Relaxed surfaces of W5Nb4 (I4/mmm)

Miller indices refer to the conventional cell with roughly a = 3.2 Å, c = 29.0 Å. A slab's termination, or an adsorbate's site, needn't be the most stable one. Unless it was free, the lattice is the bulk crystal's, which may come from another functional.

A (110) slab (16 Nb and 20 W atoms), relaxed in r2SCAN:
36
Lattice="4.5513 0 0 -2.2757 14.5187 0 0 0 21.607" pbc="T T F"
Nb 2.276 1.617 7.408
Nb 2.276 4.843 7.39
Nb 0 9.676 7.39
Nb -0.001 12.902 7.408
W 0 0 7.464
W -0.001 3.24 7.471
W 0.001 6.526 7.52
W 2.275 7.993 7.52
W 2.276 11.279 7.471
W 2.276 0 9.645
W 2.276 3.238 9.645
W 0 11.28 9.645
Nb 0 1.617 9.66
Nb 0 4.839 9.659
W 2.276 6.486 9.667
W 0 8.033 9.667
Nb 2.276 9.679 9.659
Nb 2.275 12.902 9.66
Nb 2.276 1.617 11.947
Nb 2.276 4.839 11.948
W 0 6.486 11.94
W 2.276 8.033 11.94
Nb 0 9.679 11.948
Nb 0 12.902 11.947
W 0 0 11.962
W 0 3.238 11.962
W 2.276 11.28 11.962
W 2.276 0 14.143
W 2.275 3.24 14.136
W 2.276 6.526 14.087
W -0.001 7.993 14.087
W 0.001 11.279 14.136
Nb 0.001 1.617 14.199
Nb 0 4.843 14.217
Nb 2.276 9.676 14.217
Nb 2.275 12.902 14.199

A (110) slab with H2O added as an adsorbate (2 H, 32 Nb, 1 O and 40 W atoms), relaxed in r2SCAN with the first 36 atoms held:
75
Lattice="9.1026 0 0 -2.2757 14.5187 0 0 0 21.607" pbc="T T F"
Nb 2.276 4.843 6.14
Nb 6.827 4.843 6.14
Nb 0 9.676 6.14
Nb 4.551 9.676 6.14
W 0 0 6.214
W 4.551 0 6.214
Nb 2.276 1.617 6.158
Nb 6.828 1.617 6.158
W -0.001 3.24 6.221
W 4.551 3.24 6.221
W 2.276 11.279 6.221
W 6.827 11.279 6.221
Nb -0.001 12.902 6.158
Nb 4.551 12.902 6.158
W 0.001 6.526 6.27
W 4.552 6.526 6.27
W 2.275 7.993 6.27
W 6.826 7.993 6.27
W 2.276 0 8.395
W 6.827 0 8.395
Nb 0 1.617 8.41
Nb 4.552 1.617 8.41
W 2.276 3.238 8.395
W 6.827 3.238 8.395
Nb 0 4.839 8.409
Nb 4.551 4.839 8.409
W 2.276 6.486 8.417
W 6.827 6.486 8.417
W 0 8.033 8.417
W 4.551 8.033 8.417
Nb 2.276 9.679 8.409
Nb 6.827 9.679 8.409
W 0 11.28 8.395
W 4.551 11.28 8.395
Nb 2.275 12.902 8.41
Nb 6.827 12.902 8.41
W 4.551 0.001 10.707
Nb 2.276 1.618 10.693
Nb 6.825 1.617 10.691
W 0 3.236 10.705
W 4.551 3.242 10.706
Nb 2.265 4.839 10.7
Nb 6.838 4.838 10.698
W 0.001 6.488 10.687
W 4.552 6.485 10.687
W 2.277 8.032 10.688
W 6.826 8.032 10.687
Nb 0 9.681 10.694
Nb 4.552 9.679 10.695
W 2.276 11.279 10.709
W 6.827 11.279 10.709
Nb 0.001 12.902 10.696
Nb 4.551 12.902 10.695
W -2.276 14.516 10.707
W 2.276 6.535 12.835
W 6.822 6.535 12.832
W 0.001 8.002 12.83
W 4.554 7.997 12.844
W 2.279 0.002 12.896
W 6.823 0.003 12.898
Nb -0.004 1.614 12.933
W 2.276 3.239 12.879
W 6.822 3.234 12.876
W 0.002 11.281 12.889
W 4.553 11.284 12.887
Nb 2.277 12.903 12.946
Nb 6.826 12.905 12.949
Nb 4.551 1.618 12.953
Nb 4.557 4.845 12.962
Nb 2.275 9.682 12.968
Nb 6.825 9.678 12.969
Nb 0.004 4.848 13.076
O -0.068 4.966 15.392
H -0.365 5.864 15.599
H 8.358 4.361 15.723

A (110) slab with NH3 added as an adsorbate (3 H, 1 N, 32 Nb and 40 W atoms), relaxed in r2SCAN with the first 36 atoms held:
76
Lattice="9.1026 0 0 -2.2757 14.5187 0 0 0 21.607" pbc="T T F"
Nb 2.276 4.843 6.14
Nb 6.827 4.843 6.14
Nb 0 9.676 6.14
Nb 4.551 9.676 6.14
W 0 0 6.214
W 4.551 0 6.214
Nb 2.276 1.617 6.158
Nb 6.828 1.617 6.158
W -0.001 3.24 6.221
W 4.551 3.24 6.221
W 2.276 11.279 6.221
W 6.827 11.279 6.221
Nb -0.001 12.902 6.158
Nb 4.551 12.902 6.158
W 0.001 6.526 6.27
W 4.552 6.526 6.27
W 2.275 7.993 6.27
W 6.826 7.993 6.27
W 2.276 0 8.395
W 6.827 0 8.395
Nb 0 1.617 8.41
Nb 4.552 1.617 8.41
W 2.276 3.238 8.395
W 6.827 3.238 8.395
Nb 0 4.839 8.409
Nb 4.551 4.839 8.409
W 2.276 6.486 8.417
W 6.827 6.486 8.417
W 0 8.033 8.417
W 4.551 8.033 8.417
Nb 2.276 9.679 8.409
Nb 6.827 9.679 8.409
W 0 11.28 8.395
W 4.551 11.28 8.395
Nb 2.275 12.902 8.41
Nb 6.827 12.902 8.41
W 4.551 0.002 10.707
Nb 2.278 1.618 10.691
Nb 6.824 1.618 10.691
W 0 3.234 10.702
W 4.551 3.244 10.707
Nb 2.262 4.84 10.702
Nb 6.84 4.839 10.702
W 0 6.491 10.684
W 4.551 6.485 10.687
W 2.278 8.032 10.687
W 6.824 8.032 10.686
Nb 0 9.68 10.695
Nb 4.551 9.68 10.695
W 2.276 11.28 10.708
W 6.826 11.279 10.709
Nb 0.001 12.902 10.696
Nb 4.551 12.903 10.695
W -2.275 14.516 10.707
W 2.279 6.536 12.834
W 6.818 6.536 12.834
W 0.002 7.997 12.827
W 4.553 7.999 12.848
W 2.28 0.006 12.897
W 6.823 0.006 12.897
Nb 0 1.618 12.927
W 2.279 3.24 12.88
W 6.821 3.237 12.88
W 0.003 11.284 12.889
W 4.552 11.285 12.888
Nb 2.276 12.904 12.947
Nb 6.826 12.908 12.948
Nb 4.549 1.621 12.957
Nb 4.552 4.847 12.965
Nb 2.275 9.682 12.968
Nb 6.824 9.679 12.966
Nb 0.001 4.852 13.106
N -0.01 4.915 15.453
H 8.137 4.974 15.791
H 0.489 5.735 15.78
H 0.419 4.092 15.862

A (110) slab with NH3 added as an adsorbate (3 H, 1 N, 32 Nb and 40 W atoms), relaxed in r2SCAN with the first 36 atoms held:
76
Lattice="9.1026 0 0 -2.2757 14.5187 0 0 0 21.607" pbc="T T F"
Nb 2.276 4.843 6.14
Nb 6.827 4.843 6.14
Nb 0 9.676 6.14
Nb 4.551 9.676 6.14
W 0 0 6.214
W 4.551 0 6.214
Nb 2.276 1.617 6.158
Nb 6.828 1.617 6.158
W -0.001 3.24 6.221
W 4.551 3.24 6.221
W 2.276 11.279 6.221
W 6.827 11.279 6.221
Nb -0.001 12.902 6.158
Nb 4.551 12.902 6.158
W 0.001 6.526 6.27
W 4.552 6.526 6.27
W 2.275 7.993 6.27
W 6.826 7.993 6.27
W 2.276 0 8.395
W 6.827 0 8.395
Nb 0 1.617 8.41
Nb 4.552 1.617 8.41
W 2.276 3.238 8.395
W 6.827 3.238 8.395
Nb 0 4.839 8.409
Nb 4.551 4.839 8.409
W 2.276 6.486 8.417
W 6.827 6.486 8.417
W 0 8.033 8.417
W 4.551 8.033 8.417
Nb 2.276 9.679 8.409
Nb 6.827 9.679 8.409
W 0 11.28 8.395
W 4.551 11.28 8.395
Nb 2.275 12.902 8.41
Nb 6.827 12.902 8.41
W 0.014 0 10.719
W 4.537 0 10.719
Nb 2.275 1.621 10.696
Nb 6.826 1.613 10.693
W -0.003 3.238 10.705
W 4.553 3.237 10.705
Nb 2.276 4.84 10.693
Nb 6.826 4.837 10.693
W -0.002 6.485 10.688
W 4.553 6.486 10.686
W 2.277 8.033 10.688
W 6.825 8.033 10.686
Nb 0 9.678 10.693
Nb 4.552 9.681 10.693
W 2.278 11.28 10.705
W 6.825 11.281 10.706
Nb 0 12.897 10.696
Nb 4.551 12.906 10.692
W 2.276 6.526 12.837
W 6.824 6.525 12.838
W -0.001 7.992 12.837
W 4.553 7.993 12.838
W 6.827 0 12.908
Nb -0.016 1.623 12.935
Nb 4.562 1.623 12.936
W 2.274 3.247 12.873
W 6.824 3.24 12.897
W 0.002 11.272 12.873
W 4.552 11.279 12.897
Nb 2.29 12.896 12.936
Nb 6.815 12.895 12.935
W 2.273 0 13.046
Nb -0.006 4.84 12.964
Nb 4.557 4.843 12.967
Nb 2.281 9.68 12.965
Nb 6.82 9.674 12.966
N 2.273 -0.001 15.342
H 1.313 0.009 15.679
H 2.737 0.821 15.716
H 0.445 13.688 15.719

A (109) slab (16 Nb and 20 W atoms), relaxed in r2SCAN:
36
Lattice="3.2183 0 0 -1.6091 20.5068 0 0 0 21.6802" pbc="T T F"
Nb 0.001 2.313 7.42
Nb 0 6.888 7.423
Nb 0 11.446 7.423
Nb 1.609 18.267 7.444
W 1.61 0.049 7.499
W 1.61 4.598 7.502
W 1.609 9.189 7.509
W 0 15.911 7.533
W 1.609 13.769 7.572
Nb 0 0.045 9.695
W 1.609 2.322 9.675
Nb 0.001 4.602 9.682
W 1.609 6.89 9.666
Nb 0 9.177 9.679
W 1.609 11.47 9.712
W 0 13.675 9.699
Nb 1.608 15.999 9.732
W 0 18.277 9.678
Nb 0.001 6.884 11.948
W 1.609 0.055 12.005
Nb 0 2.331 11.985
W 1.609 4.606 12.003
W 1.609 9.208 11.981
W 0 11.413 11.968
Nb 1.609 13.706 12.001
W 0 15.993 12.015
Nb 1.608 18.281 11.998
W 1.609 6.972 14.148
W 0 9.114 14.108
W 1.608 2.327 14.181
Nb 0 4.616 14.236
W 0 13.694 14.172
W -0.001 18.285 14.179
Nb -0.001 0.063 14.26
Nb 1.609 11.437 14.257
Nb 1.61 15.995 14.257

A (109) slab with H2O added as an adsorbate (2 H, 32 Nb, 1 O and 40 W atoms), relaxed in r2SCAN with the first 36 atoms held:
75
Lattice="6.4365 0 0 -1.6091 20.5068 0 0 0 21.6802" pbc="T T F"
W 1.61 0.049 6.249
W 4.828 0.049 6.249
Nb 0.001 2.313 6.17
Nb 3.219 2.313 6.17
Nb 0 6.888 6.173
Nb 3.218 6.888 6.173
Nb 0 11.446 6.173
Nb 3.218 11.446 6.173
Nb 1.609 18.267 6.194
Nb 4.827 18.267 6.194
W 1.61 4.598 6.252
W 4.828 4.598 6.252
W 1.609 9.189 6.259
W 4.827 9.189 6.259
W 1.609 13.769 6.322
W 4.827 13.769 6.322
W 0 15.911 6.283
W 3.218 15.911 6.283
Nb 0 0.045 8.445
Nb 3.218 0.045 8.445
W 1.609 2.322 8.425
W 4.828 2.322 8.425
Nb 0.001 4.602 8.432
Nb 3.219 4.602 8.432
W 1.609 6.89 8.416
W 4.828 6.89 8.416
Nb 0 9.177 8.429
Nb 3.218 9.177 8.429
W 0 13.675 8.449
W 3.218 13.675 8.449
W 0 18.277 8.428
W 3.218 18.277 8.428
W 1.609 11.47 8.462
W 4.827 11.47 8.462
Nb 1.608 15.999 8.482
Nb 4.827 15.999 8.482
W 1.609 0.055 10.749
W 4.826 0.054 10.748
Nb 0 2.331 10.73
Nb 3.218 2.328 10.731
W 1.609 4.607 10.747
W 4.827 4.608 10.748
Nb 0 6.886 10.695
Nb 3.218 6.887 10.695
W 1.608 9.211 10.729
W 4.826 9.209 10.728
W 0 11.414 10.715
W 3.216 11.414 10.716
Nb 4.825 13.705 10.744
Nb 1.609 18.27 10.749
Nb 4.827 18.289 10.735
Nb 1.607 13.718 10.755
W -0.002 15.994 10.762
W 3.217 15.993 10.759
W 1.611 2.323 12.926
W 4.826 2.323 12.923
W 1.608 6.977 12.892
W 4.829 6.974 12.893
W -0.001 9.115 12.857
W 3.216 9.115 12.858
W -0.013 13.695 12.915
W 3.218 13.691 12.913
W -0.006 18.311 12.914
W 3.227 18.308 12.915
Nb 0.002 0.069 13.015
Nb 3.22 0.061 13.008
Nb -0.002 4.616 12.976
Nb 3.218 4.616 12.976
Nb 1.607 11.44 13.003
Nb 4.825 11.435 13.006
Nb 4.819 15.998 12.961
Nb 1.604 15.985 13.117
O 1.567 16.16 15.46
H 1.635 17.113 15.627
H 0.682 15.902 15.754

A (109) slab with NH3 added as an adsorbate (3 H, 1 N, 32 Nb and 40 W atoms), relaxed in r2SCAN with the first 36 atoms held:
76
Lattice="6.4365 0 0 -1.6091 20.5068 0 0 0 21.6802" pbc="T T F"
W 1.61 0.049 6.249
W 4.828 0.049 6.249
Nb 0.001 2.313 6.17
Nb 3.219 2.313 6.17
Nb 0 6.888 6.173
Nb 3.218 6.888 6.173
Nb 0 11.446 6.173
Nb 3.218 11.446 6.173
Nb 1.609 18.267 6.194
Nb 4.827 18.267 6.194
W 1.61 4.598 6.252
W 4.828 4.598 6.252
W 1.609 9.189 6.259
W 4.827 9.189 6.259
W 1.609 13.769 6.322
W 4.827 13.769 6.322
W 0 15.911 6.283
W 3.218 15.911 6.283
Nb 0 0.045 8.445
Nb 3.218 0.045 8.445
W 1.609 2.322 8.425
W 4.828 2.322 8.425
Nb 0.001 4.602 8.432
Nb 3.219 4.602 8.432
W 1.609 6.89 8.416
W 4.828 6.89 8.416
Nb 0 9.177 8.429
Nb 3.218 9.177 8.429
W 0 13.675 8.449
W 3.218 13.675 8.449
W 0 18.277 8.428
W 3.218 18.277 8.428
W 1.609 11.47 8.462
W 4.827 11.47 8.462
Nb 1.608 15.999 8.482
Nb 4.827 15.999 8.482
W 1.609 0.056 10.749
W 4.825 0.056 10.749
Nb 0 2.324 10.722
Nb 3.217 2.343 10.736
W 1.605 4.606 10.742
W 4.83 4.606 10.743
Nb 0 6.89 10.687
Nb 3.218 6.87 10.703
W 1.61 9.208 10.728
W 4.826 9.208 10.728
W 0 11.414 10.716
W 3.218 11.412 10.715
Nb 1.608 13.708 10.748
Nb 4.827 13.709 10.748
Nb 1.609 18.283 10.742
Nb 4.826 18.28 10.741
W -0.001 15.994 10.761
W 3.217 15.995 10.76
W 1.6 2.313 12.918
W 4.833 2.312 12.914
Nb -0.001 4.622 12.927
W 1.601 6.981 12.885
W 4.835 6.98 12.886
W 0 9.117 12.864
W 3.217 9.111 12.857
W -0.002 13.702 12.918
W 3.221 13.699 12.914
W 0.002 18.292 12.918
W 3.214 18.294 12.919
Nb -0.002 0.055 13.015
Nb 3.217 0.064 13.005
Nb 1.612 11.439 13.001
Nb 4.827 11.44 12.999
Nb 1.607 15.994 13.001
Nb 4.827 15.995 13.001
Nb 3.217 4.611 13.128
N 3.226 4.682 15.477
H 4.074 4.267 15.848
H 3.182 5.645 15.795
H 2.435 4.184 15.871

A (109) slab with NH3 added as an adsorbate (3 H, 1 N, 32 Nb and 40 W atoms), relaxed in r2SCAN with the first 36 atoms held:
76
Lattice="6.4365 0 0 -1.6091 20.5068 0 0 0 21.6802" pbc="T T F"
W 1.61 0.049 6.249
W 4.828 0.049 6.249
Nb 0.001 2.313 6.17
Nb 3.219 2.313 6.17
Nb 0 6.888 6.173
Nb 3.218 6.888 6.173
Nb 0 11.446 6.173
Nb 3.218 11.446 6.173
Nb 1.609 18.267 6.194
Nb 4.827 18.267 6.194
W 1.61 4.598 6.252
W 4.828 4.598 6.252
W 1.609 9.189 6.259
W 4.827 9.189 6.259
W 1.609 13.769 6.322
W 4.827 13.769 6.322
W 0 15.911 6.283
W 3.218 15.911 6.283
Nb 0 0.045 8.445
Nb 3.218 0.045 8.445
W 1.609 2.322 8.425
W 4.828 2.322 8.425
Nb 0.001 4.602 8.432
Nb 3.219 4.602 8.432
W 1.609 6.89 8.416
W 4.828 6.89 8.416
Nb 0 9.177 8.429
Nb 3.218 9.177 8.429
W 0 13.675 8.449
W 3.218 13.675 8.449
W 0 18.277 8.428
W 3.218 18.277 8.428
W 1.609 11.47 8.462
W 4.827 11.47 8.462
Nb 1.608 15.999 8.482
Nb 4.827 15.999 8.482
W 1.608 0.058 10.749
W 4.826 0.053 10.749
Nb 0.001 2.329 10.727
Nb 3.217 2.328 10.727
W 4.828 4.602 10.744
Nb -0.001 6.89 10.698
Nb 3.22 6.89 10.697
W 1.61 9.196 10.729
W 4.827 9.21 10.718
W 0 11.412 10.714
W 3.218 11.412 10.714
Nb 1.608 13.705 10.748
Nb 4.827 13.705 10.747
Nb 1.609 18.282 10.743
Nb 4.827 18.282 10.744
W 1.609 4.622 10.758
W -0.001 15.992 10.761
W 3.217 15.992 10.762
W -0.013 9.114 12.845
W 3.232 9.114 12.846
W 1.609 2.324 12.93
W 4.825 2.319 12.932
W 4.828 6.969 12.873
W 0.004 13.694 12.915
W 3.214 13.695 12.914
W -0.003 18.291 12.919
W 3.22 18.289 12.92
Nb 0.001 0.064 13.005
Nb 3.215 0.064 13.007
Nb -0.014 4.595 12.963
Nb 3.229 4.595 12.96
Nb 1.61 11.432 13.004
Nb 4.829 11.445 13.014
Nb 1.61 15.993 13.003
Nb 4.824 15.99 13.001
W 1.61 7.005 13.053
N 1.604 6.761 15.339
H 1.683 5.804 15.67
H 0.741 7.151 15.703
H 2.384 7.289 15.716
